Relaxed structures from a DFT study of an O vacancy near the interface of amorphous HfO2 on amorphous In3GaZn2O8

They can include metastable forms and reference structures, such as a clean host or a free molecule. Learned potentials proposed many of the starting structures, and made any amorphous part.

A periodic cell (Ga10Hf40In30O159Zn20), relaxed in r2SCAN:
259
Lattice="11 0 0 0 11 0 0 0 26.6804" pbc="T T T"
O 4.357 5.751 0.329
In 1.726 9.255 0.257
O 5.063 0.02 0.518
Ga 0.849 4.083 0.745
O 3.478 8.274 0.73
In 9.637 1.835 0.945
O 10.517 5.396 0.911
Zn 5.059 1.881 1.094
O 0.409 7.791 1.132
O 7.013 5.311 1.428
Zn 6.91 7.397 1.419
O 7.414 9.663 1.482
O 8.858 7.349 1.593
In 9.619 9.395 1.786
O 0.605 2.613 1.924
O 0.71 10.219 1.903
In 1.9 0.955 1.987
O 1.952 5.068 1.966
In 4.861 9.526 1.963
In 3.655 6.525 2.101
Zn 7.221 0.429 2.272
In 8.893 5.265 2.336
Zn 5.916 4.134 2.443
Ga 0.734 6.457 2.408
O 9.245 0.411 2.467
O 3.586 2.153 2.459
O 6.453 2.297 2.467
O 9.17 3.204 2.756
O 5.385 7.627 2.752
O 3.13 10.416 2.963
Zn 3.029 3.816 3.276
O 2.113 7.342 3.311
O 4.599 5.042 3.461
O 5.772 10.735 3.544
O 10.509 5.926 3.666
In 1.528 9.253 3.704
Zn 4.215 0.855 3.904
Zn 7.753 2.468 3.927
O 10.264 9.097 3.889
In 0.009 3.37 3.998
O 7.896 5.634 4.234
O 0.721 1.267 4.29
In 9.955 0.14 4.501
In 5.756 6.609 4.646
In 9.226 7.386 4.644
O 1.857 3.991 4.761
O 8.004 0.71 4.886
O 7.276 8.119 4.865
In 6.618 9.961 5.312
O 3.545 1.319 5.598
O 7.009 3.127 5.626
O 9.772 3.638 5.641
O 3.827 6.978 5.673
Ga 8.068 4.664 5.849
O 1.826 9.388 5.771
In 2.594 5.321 6.178
In 1.567 1.027 6.263
O 6.307 5.547 6.337
O 4.769 9.725 6.419
O 10.612 0.032 6.523
O 9.892 7.881 6.544
Ga 3.333 8.528 6.538
In 7.638 1.469 6.853
Zn 5.468 3.615 6.86
Zn 0.26 9.165 6.978
Ga 4.313 0.428 7.063
O 7.465 10.402 7.182
O 0.991 5.545 7.437
O 5.626 1.626 7.505
O 3.792 4.28 7.466
O 8.793 5.241 7.489
In 10.61 3.957 7.646
O 0.828 2.204 7.926
Ga 9.146 6.991 7.931
O 2.733 0.245 7.962
O 9.016 2.311 8.089
Zn 6.235 6.117 8.136
O 2.769 8.11 8.246
In 10.278 0.618 8.573
O 6.264 4.157 8.748
O 7.523 7.513 8.701
O 0.399 9.776 8.869
Zn 1.447 6.713 8.96
In 6.973 9.556 9.002
O 10.409 7.053 9.281
Zn 2.054 1.961 9.418
Zn 5.547 1.483 9.531
In 4.252 4.476 9.531
In 8.061 3.614 9.617
In 2.518 9.761 9.566
O 5.161 10.546 9.558
O 8.935 10.091 9.677
O 10.099 4.291 9.781
O 5.219 6.463 9.816
O 3.925 2.457 9.884
O 2.597 5.644 10.234
O 7.269 1.807 10.268
Ga 10.443 8.806 10.256
O 10.321 1.241 10.565
O 1.335 8.075 10.72
O 2.25 0.452 10.752
Ga 9.834 5.925 10.805
In 6.98 7.021 11.009
O 8.02 5.224 11.147
O 6.648 9.059 11.135
In 8.487 0.49 11.233
In 3.712 7.176 11.159
O 1.498 2.928 11.263
O 9.118 7.671 11.313
O 3.607 9.181 11.45
Ga 5.188 10.147 11.511
In 10.41 3.022 11.783
Zn 0.708 0.394 11.853
In 3.512 1.908 11.938
O 10.72 9.689 12.033
O 4.011 4.06 12.091
In 1.975 4.764 12.11
O 10.961 5.524 12.22
O 5.371 0.875 12.257
O 5.39 6.726 12.528
In 1.252 8.316 12.812
Zn 8.22 3.968 12.873
O 7.994 10.697 13.027
In 9.072 8.798 13.11
O 10.793 1.37 13.236
Ga 5.06 5.029 13.21
O 2.592 6.611 13.173
O 2.595 1.005 13.597
O 6.501 4.036 13.725
O 5.181 9.824 13.671
O 1.129 3.928 13.963
O 10.651 7.609 13.995
Zn 5.84 8.021 13.977
O 7.686 7.679 14.064
Hf 6.328 0.389 14.223
Zn 3.363 10.369 14.335
Hf 10.956 5.649 14.4
O 9.176 4.691 14.47
Hf 1.158 2.029 14.708
O 2.247 8.759 14.661
Zn 9.785 0.66 14.787
O 4.367 5.269 14.941
O 5.196 1.925 15.077
Hf 3.158 6.968 15.311
O 8.062 0.364 15.414
Zn 8.286 6.688 15.549
O 0.503 10.945 15.459
O 10.398 2.42 15.681
Hf 5.848 3.877 15.729
O 4.898 7.951 15.681
O 1.5 5.922 15.829
O 2.459 2.394 16.233
O 5.83 10.757 16.186
O 10.015 5.986 16.32
O 3.126 10.722 16.299
O 7.505 2.78 16.357
Hf 9.253 3.883 16.443
O 6.961 5.428 16.383
Hf 1.394 9.722 16.701
Hf 4.347 1.217 16.845
O 7.646 7.935 17.042
Hf 5.819 8.929 17.202
Hf 7.794 0.911 17.329
O 4.723 3.396 17.326
O 2.528 7.818 17.293
O 10.826 8.301 17.403
O 0.131 4.1 17.605
Hf 0.661 6.429 17.669
O 9.487 10.678 17.672
Hf 2.003 3.31 17.925
O 8.613 4.626 18.239
O 5.952 1.267 18.323
O 9.235 2.061 18.28
Hf 7.073 6.016 18.347
Hf 9.049 8.798 18.33
O 5.315 7.381 18.43
O 4.497 9.89 18.536
O 7.23 10.017 18.521
O 1.307 10.656 18.502
O 3.372 1.897 18.679
O 2.197 5.172 18.725
O 0.893 2.119 19.133
Hf 10.484 0.55 19.248
Hf 5.251 3.001 19.437
Hf 10.047 3.665 19.445
O 5.977 4.827 19.367
Hf 3.603 8.137 19.354
O 10.687 5.867 19.51
O 8.348 7.18 19.488
O 1.49 7.71 19.739
O 10.011 9.474 20.007
Hf 5.913 10.695 20.039
Hf 2.513 0.663 20.086
O 6.836 2.443 20.507
Hf 1.533 5.77 20.645
O 4.529 1.034 20.727
O 9.832 1.931 20.728
O 3.628 6.579 20.659
O 2.734 9.695 20.737
O 8.733 4.498 20.756
O 5.11 9.037 20.926
O 0.65 0.173 21.018
O 0.502 3.982 21.039
O 4.292 3.685 21.14
Hf 9.303 6.35 21.139
Hf 0.714 9.067 21.192
O 7.354 10.671 21.382
O 2.311 1.917 21.714
O 0.11 6.976 21.888
Hf 7.491 3.481 22
Hf 0.332 2.137 22.085
O 8.038 7.616 22.092
Hf 4.407 5.488 22.209
O 6.421 5.205 22.388
O 2.268 5.63 22.542
Hf 4.159 2.145 22.646
Hf 3.917 9.131 22.585
Hf 8.219 9.53 22.66
O 1.97 8.559 22.825
O 10.233 9.398 22.801
O 4.207 0.028 23.115
O 8.868 5.376 23.098
O 6.196 2.357 23.262
O 8.902 2.615 23.286
O 4.806 7.364 23.283
O 4.046 4.052 23.625
O 0.619 0.668 23.73
O 0.445 3.246 23.819
Hf 7.269 6.592 23.805
Hf 1.36 6.863 23.825
O 7.283 8.654 24.265
O 8.625 10.922 24.253
Hf 9.735 4.203 24.542
O 3.22 1.832 24.555
Hf 7.535 1.706 24.684
Hf 10.516 10.248 24.689
O 6.141 0.188 24.927
O 10.94 5.906 24.91
O 3.745 9.2 24.864
O 5.768 5.791 25.001
O 2.81 6.303 25.06
O 0.588 8.5 25.243
Hf 4.135 0.12 25.26
Hf 1.188 1.892 25.273
O 8.062 3.507 25.507
O 8.408 6.278 25.505
Hf 3.873 4.32 25.595
Hf 4.496 7.383 25.587
Hf 7.291 9.893 26.077
O 10.854 0.567 26.203
O 10.618 3.126 26.206
O 9.297 9.153 26.223
O 2.188 3.504 26.289
Zn 6.773 4.688 26.306
O 5.299 3.153 26.363
Hf 10.041 7.112 26.355
O 2.395 0.317 26.516
O 7.942 0.958 26.641
O 6.048 8.295 26.557

A periodic cell (Ga10Hf40In30O159Zn20, charge +1, net moment 1 μB), relaxed in r2SCAN:
259
Lattice="11 0 0 0 11 0 0 0 26.6804" pbc="T T T"
O 4.358 5.753 0.332
In 1.726 9.255 0.254
O 5.067 0.015 0.518
Ga 0.849 4.08 0.743
O 3.476 8.275 0.735
In 9.64 1.83 0.939
O 10.518 5.394 0.909
Zn 5.062 1.875 1.092
O 0.409 7.789 1.133
O 7.013 5.309 1.429
Zn 6.912 7.397 1.423
O 7.417 9.66 1.487
O 8.86 7.345 1.608
In 9.625 9.391 1.782
O 0.611 2.61 1.924
O 0.716 10.216 1.905
In 1.907 0.952 1.985
O 1.955 5.065 1.965
In 4.862 9.524 1.966
In 3.656 6.526 2.103
Zn 7.224 0.424 2.274
In 8.894 5.253 2.33
Zn 5.91 4.129 2.435
Ga 0.736 6.452 2.407
O 9.253 0.405 2.46
O 3.593 2.148 2.467
O 6.453 2.292 2.467
O 9.176 3.196 2.758
O 5.386 7.625 2.758
O 3.135 10.417 2.975
Zn 3.029 3.815 3.266
O 2.112 7.332 3.323
O 4.601 5.039 3.466
O 5.774 10.728 3.551
O 10.514 5.907 3.664
In 1.536 9.247 3.701
Zn 4.222 0.857 3.914
Zn 7.752 2.467 3.919
O 10.275 9.091 3.894
In 0.017 3.367 3.989
O 7.904 5.617 4.239
O 0.738 1.259 4.288
In 9.966 0.139 4.484
In 5.764 6.595 4.641
In 9.229 7.376 4.62
O 1.865 3.979 4.763
O 8.011 0.697 4.866
O 7.282 8.101 4.871
In 6.618 9.943 5.307
O 3.584 1.3 5.632
O 7.013 3.114 5.63
O 9.779 3.626 5.641
O 3.839 6.976 5.691
O 1.838 9.406 5.781
Ga 8.074 4.649 5.853
In 1.596 0.974 6.243
In 2.612 5.309 6.166
O 6.324 5.541 6.341
O 10.614 0.02 6.515
O 9.901 7.832 6.535
Ga 3.341 8.529 6.548
O 4.791 9.712 6.464
In 7.659 1.442 6.821
Zn 5.476 3.598 6.867
Zn 0.238 9.151 6.95
Ga 4.355 0.423 7.108
O 7.496 10.377 7.17
O 1.005 5.515 7.435
O 5.673 1.621 7.546
O 3.802 4.275 7.475
O 8.798 5.184 7.53
In 10.643 3.921 7.614
O 0.845 2.173 7.911
Ga 9.155 6.952 7.922
O 2.76 0.24 7.99
O 9.012 2.28 8.091
Zn 6.206 6.129 8.123
O 2.768 8.102 8.257
In 10.301 0.615 8.568
O 7.544 7.484 8.716
O 6.256 4.163 8.752
Zn 1.462 6.696 8.937
O 0.387 9.76 8.854
In 7.003 9.538 8.994
Zn 2.143 1.906 9.345
O 10.425 7.029 9.271
In 8.077 3.641 9.535
In 4.249 4.463 9.544
Zn 5.657 1.524 9.583
In 2.483 9.748 9.571
O 5.256 10.593 9.578
O 8.945 10.107 9.692
O 10.113 4.26 9.799
O 5.234 6.457 9.817
O 3.977 2.431 9.877
O 2.606 5.665 10.24
Ga 10.449 8.807 10.258
O 7.314 1.942 10.455
O 10.32 1.282 10.559
O 2.218 0.446 10.745
O 1.295 8.086 10.74
Ga 9.862 5.937 10.786
In 6.987 7.007 11.004
O 6.667 9.039 11.144
In 8.516 0.49 11.25
O 1.6 2.956 11.215
O 8.052 5.196 11.169
In 3.736 7.184 11.153
O 9.137 7.657 11.304
O 3.62 9.188 11.406
Ga 5.212 10.145 11.505
In 10.556 3.084 11.683
Zn 0.7 0.422 11.888
In 3.51 1.897 11.918
O 4.046 4.061 12.07
In 2.033 4.778 12.13
O 10.698 9.723 12.051
O 10.922 5.359 12.195
O 5.359 0.873 12.268
O 5.397 6.723 12.528
In 1.256 8.351 12.817
Zn 8.143 4.198 12.895
O 7.993 10.696 13.037
In 9.061 8.79 13.104
O 10.707 1.498 13.189
Ga 5.034 5.042 13.23
O 2.583 6.621 13.164
O 2.529 0.973 13.548
O 6.466 4.037 13.744
O 5.174 9.815 13.656
O 10.652 7.543 13.916
O 1.174 3.915 13.957
O 7.692 7.625 14.032
Zn 5.848 8.022 13.982
Hf 6.305 0.397 14.23
Zn 3.358 10.372 14.325
O 9.223 4.578 14.426
Hf 10.974 5.613 14.403
Hf 1.15 2.019 14.718
O 2.236 8.763 14.651
Zn 9.755 0.687 14.772
O 4.34 5.277 14.951
O 5.171 1.929 15.082
Hf 3.144 6.985 15.327
O 8.035 0.389 15.414
O 0.471 10.924 15.379
Zn 8.28 6.721 15.58
O 10.415 2.398 15.708
O 4.893 7.955 15.675
Hf 5.822 3.882 15.755
O 1.491 5.914 15.828
O 2.445 2.397 16.222
O 5.798 10.752 16.173
O 9.994 5.961 16.265
O 3.088 10.735 16.275
O 7.483 2.789 16.363
O 6.952 5.437 16.373
Hf 9.246 3.862 16.453
Hf 1.36 9.73 16.687
Hf 4.325 1.209 16.851
O 7.636 7.95 17.036
Hf 5.802 8.936 17.206
Hf 7.782 0.922 17.337
O 4.683 3.404 17.332
O 2.494 7.837 17.264
O 10.795 8.294 17.382
O 0.13 4.119 17.596
Hf 0.653 6.432 17.672
O 9.477 10.692 17.666
Hf 2.004 3.324 17.92
O 8.615 4.65 18.225
O 5.937 1.273 18.315
O 9.227 2.087 18.26
Hf 7.066 6.023 18.347
Hf 9.035 8.812 18.338
O 5.3 7.389 18.427
O 4.479 9.907 18.523
O 7.215 10.027 18.516
O 1.285 10.674 18.476
O 3.356 1.893 18.673
O 2.189 5.189 18.717
O 0.884 2.139 19.125
Hf 10.477 0.568 19.241
Hf 5.238 3.003 19.444
Hf 10.047 3.683 19.446
O 5.971 4.824 19.352
Hf 3.602 8.153 19.378
O 10.679 5.879 19.504
O 8.336 7.191 19.486
O 1.488 7.721 19.727
O 10.007 9.486 20
Hf 5.897 10.703 20.04
Hf 2.5 0.675 20.09
O 6.828 2.442 20.501
Hf 1.528 5.782 20.649
O 4.516 1.042 20.724
O 9.823 1.947 20.716
O 8.718 4.509 20.743
O 3.621 6.583 20.663
O 2.716 9.709 20.735
O 5.082 9.038 20.908
O 0.635 0.185 21.008
O 0.493 3.995 21.037
O 4.285 3.692 21.14
Hf 9.294 6.358 21.142
Hf 0.703 9.075 21.194
O 7.334 10.664 21.383
O 2.299 1.925 21.715
O 0.106 6.984 21.879
Hf 7.489 3.481 21.996
Hf 0.318 2.144 22.088
O 8.029 7.62 22.091
Hf 4.403 5.493 22.218
O 6.417 5.204 22.387
O 2.262 5.634 22.543
Hf 3.907 9.134 22.594
Hf 4.152 2.15 22.651
Hf 8.209 9.533 22.666
O 1.964 8.564 22.824
O 10.225 9.401 22.796
O 4.205 0.031 23.113
O 8.868 5.38 23.092
O 6.193 2.358 23.256
O 8.903 2.616 23.278
O 4.803 7.37 23.28
O 4.041 4.054 23.628
O 0.611 0.672 23.725
O 0.444 3.251 23.818
Hf 7.268 6.592 23.807
Hf 1.359 6.866 23.831
O 7.28 8.653 24.269
O 8.623 10.924 24.253
Hf 9.733 4.205 24.541
O 3.217 1.831 24.554
Hf 7.532 1.706 24.681
Hf 10.513 10.249 24.688
O 6.14 0.189 24.926
O 10.938 5.908 24.909
O 3.741 9.202 24.864
O 5.765 5.793 25
O 2.809 6.307 25.061
O 0.586 8.501 25.242
Hf 4.135 0.121 25.261
Hf 1.187 1.893 25.269
O 8.059 3.508 25.5
O 8.407 6.274 25.506
Hf 3.872 4.322 25.599
Hf 4.496 7.386 25.592
Hf 7.289 9.895 26.082
O 10.857 0.562 26.202
O 10.616 3.124 26.204
O 9.294 9.15 26.224
O 2.187 3.503 26.287
Zn 6.773 4.69 26.305
O 5.297 3.153 26.366
Hf 10.04 7.11 26.355
O 2.397 0.318 26.518
O 7.941 0.958 26.64
O 6.046 8.296 26.563

A periodic cell (Ga10Hf40In30O159Zn20, charge +2), relaxed in r2SCAN:
259
Lattice="11 0 0 0 11 0 0 0 26.6804" pbc="T T T"
O 4.362 5.758 0.335
In 1.725 9.257 0.256
O 5.074 0.014 0.517
Ga 0.847 4.081 0.744
O 3.477 8.279 0.738
In 9.641 1.829 0.937
O 10.519 5.396 0.913
Zn 5.064 1.873 1.091
O 0.411 7.789 1.138
O 7.013 5.31 1.431
Zn 6.913 7.399 1.428
O 7.42 9.662 1.492
O 8.861 7.345 1.621
In 9.627 9.39 1.784
O 0.613 2.609 1.927
O 0.718 10.216 1.91
In 1.912 0.95 1.979
O 1.957 5.065 1.967
In 4.862 9.525 1.967
In 3.655 6.529 2.106
Zn 7.225 0.424 2.275
In 8.894 5.247 2.329
Zn 5.905 4.125 2.425
Ga 0.735 6.45 2.411
O 9.256 0.405 2.459
O 3.596 2.146 2.469
O 6.449 2.288 2.473
O 9.176 3.191 2.76
O 5.386 7.626 2.767
O 3.137 10.419 2.982
Zn 3.026 3.815 3.256
O 2.112 7.327 3.334
O 4.601 5.036 3.468
O 5.773 10.724 3.557
O 10.516 5.894 3.669
In 1.54 9.245 3.701
Zn 4.224 0.862 3.915
Zn 7.752 2.461 3.916
O 10.279 9.085 3.904
In 0.019 3.36 3.983
O 7.907 5.602 4.247
O 0.743 1.25 4.296
In 9.97 0.136 4.479
In 5.765 6.577 4.637
In 9.229 7.367 4.613
O 1.867 3.961 4.763
O 8.012 0.684 4.859
O 7.28 8.079 4.896
In 6.617 9.927 5.298
O 3.599 1.29 5.647
O 7.009 3.094 5.639
O 9.768 3.59 5.638
O 3.842 6.954 5.719
O 1.844 9.41 5.791
Ga 8.073 4.629 5.854
In 1.605 0.941 6.238
In 2.618 5.277 6.168
O 6.325 5.513 6.338
O 10.609 0.012 6.522
O 9.907 7.801 6.539
O 4.801 9.694 6.489
Ga 3.342 8.516 6.557
In 7.677 1.424 6.808
Zn 5.479 3.568 6.879
Zn 0.225 9.142 6.936
Ga 4.376 0.413 7.115
O 7.514 10.358 7.158
O 1.004 5.452 7.441
O 3.81 4.253 7.49
O 8.803 5.146 7.545
O 5.701 1.6 7.576
In 10.628 3.873 7.599
O 0.843 2.143 7.921
Ga 9.163 6.915 7.919
O 2.78 0.231 8.002
O 9 2.262 8.114
Zn 6.167 6.123 8.094
O 2.755 8.087 8.268
In 10.304 0.603 8.58
O 7.545 7.458 8.712
O 6.254 4.162 8.79
Zn 1.462 6.662 8.907
O 0.384 9.741 8.854
In 7.022 9.528 8.976
Zn 2.192 1.873 9.308
O 10.44 6.977 9.269
Zn 5.708 1.5 9.614
In 8.048 3.602 9.569
In 4.239 4.436 9.561
In 2.472 9.741 9.572
O 5.303 10.577 9.607
O 8.957 10.091 9.692
O 5.195 6.47 9.77
O 4.017 2.392 9.879
O 10.064 4.203 9.856
O 2.593 5.651 10.241
Ga 10.462 8.786 10.257
O 7.352 1.912 10.546
O 10.292 1.289 10.58
O 2.183 0.438 10.74
Ga 9.856 5.918 10.787
O 1.29 8.079 10.763
In 6.947 6.992 10.913
In 3.698 7.192 11.121
O 1.677 2.97 11.162
O 8.051 5.223 11.232
O 6.71 9.017 11.164
In 8.535 0.408 11.292
O 9.155 7.645 11.27
O 3.627 9.191 11.397
Ga 5.239 10.112 11.525
In 10.672 3.078 11.627
Zn 0.691 0.407 11.929
In 3.513 1.865 11.907
O 4.053 4.033 12.065
In 2.058 4.775 12.143
O 10.669 9.724 12.065
O 10.88 5.238 12.189
O 5.356 0.845 12.294
O 5.349 6.704 12.486
In 1.239 8.365 12.831
In 9.023 8.695 13.086
O 8.017 10.598 13.09
O 10.649 1.589 13.154
Zn 7.966 5.099 13.199
O 2.532 6.607 13.179
Ga 4.962 5.046 13.253
O 2.492 0.926 13.514
O 5.22 9.762 13.644
O 6.449 4.145 13.79
O 1.214 3.889 13.949
O 7.706 7.266 13.888
O 10.628 7.49 13.878
Zn 5.872 7.946 13.962
Hf 6.293 0.397 14.245
Zn 3.384 10.345 14.31
O 9.293 4.501 14.406
Hf 0.014 5.577 14.418
O 2.226 8.766 14.643
Hf 1.156 1.993 14.729
Zn 9.737 0.707 14.773
O 4.288 5.286 14.973
O 5.178 1.954 15.085
O 0.449 10.917 15.325
O 8.009 0.465 15.415
Hf 3.136 7.001 15.35
O 10.442 2.385 15.729
Zn 8.306 6.756 15.663
O 4.915 7.949 15.655
Hf 5.811 3.909 15.783
O 1.499 5.903 15.85
O 5.758 10.748 16.145
O 2.443 2.402 16.212
O 3.067 10.751 16.242
O 10.005 5.959 16.25
O 7.472 2.835 16.394
O 6.92 5.486 16.391
Hf 9.264 3.857 16.463
Hf 1.345 9.745 16.681
Hf 4.306 1.219 16.845
O 7.653 8.034 16.972
O 2.486 7.865 17.246
Hf 5.791 8.953 17.201
O 4.638 3.434 17.343
Hf 7.779 0.964 17.353
O 10.786 8.309 17.368
O 0.141 4.137 17.596
Hf 0.657 6.449 17.689
O 9.472 10.726 17.66
Hf 2.021 3.348 17.916
O 9.232 2.124 18.249
O 8.625 4.683 18.211
O 5.924 1.288 18.296
Hf 9.034 8.847 18.339
Hf 7.054 6.027 18.371
O 5.311 7.405 18.425
O 4.471 9.924 18.511
O 7.205 10.05 18.507
O 1.279 10.698 18.454
O 3.35 1.891 18.663
O 2.191 5.209 18.72
O 0.892 2.164 19.122
Hf 10.483 0.597 19.236
O 5.976 4.821 19.365
Hf 3.61 8.171 19.4
Hf 5.226 3.003 19.452
Hf 10.055 3.713 19.451
O 10.679 5.898 19.503
O 8.333 7.22 19.468
O 1.494 7.734 19.717
O 10.014 9.51 19.988
Hf 5.893 10.715 20.041
Hf 2.496 0.692 20.096
O 6.828 2.434 20.486
O 4.512 1.058 20.718
O 9.821 1.972 20.707
O 8.704 4.533 20.729
Hf 1.532 5.798 20.658
O 3.626 6.594 20.669
O 2.709 9.725 20.733
O 5.069 9.048 20.897
O 0.63 0.203 21.001
O 0.488 4.016 21.041
O 4.284 3.701 21.143
Hf 9.291 6.377 21.145
Hf 0.7 9.09 21.196
O 7.325 10.664 21.382
O 2.295 1.939 21.718
O 0.108 7 21.872
Hf 7.49 3.48 21.983
Hf 0.312 2.159 22.094
O 8.019 7.631 22.085
Hf 4.407 5.501 22.23
O 6.421 5.203 22.39
O 2.264 5.646 22.547
Hf 3.904 9.141 22.603
Hf 4.15 2.159 22.659
Hf 8.204 9.541 22.672
O 1.962 8.575 22.823
O 10.222 9.41 22.79
O 4.204 0.039 23.111
O 8.881 5.397 23.085
O 6.195 2.361 23.245
O 8.906 2.627 23.268
O 4.808 7.379 23.277
O 4.043 4.06 23.634
O 0.605 0.681 23.722
O 0.445 3.261 23.82
Hf 7.272 6.595 23.808
Hf 1.361 6.876 23.841
O 7.284 8.654 24.274
O 8.624 10.931 24.252
Hf 9.731 4.217 24.542
O 3.217 1.836 24.556
Hf 7.532 1.711 24.677
Hf 10.513 10.255 24.689
O 6.141 0.195 24.924
O 10.942 5.914 24.914
O 3.745 9.206 24.861
O 5.767 5.801 25
O 2.812 6.315 25.065
O 0.587 8.506 25.243
Hf 4.136 0.126 25.262
Hf 1.186 1.899 25.269
O 8.056 3.513 25.492
O 8.413 6.267 25.506
Hf 3.871 4.327 25.607
Hf 4.502 7.391 25.596
Hf 7.288 9.9 26.087
O 10.861 0.564 26.201
O 10.614 3.127 26.204
O 9.294 9.151 26.227
O 2.186 3.506 26.29
Zn 6.775 4.694 26.304
O 5.296 3.16 26.372
Hf 10.041 7.112 26.36
O 2.401 0.319 26.521
O 7.941 0.963 26.638
O 6.048 8.3 26.57
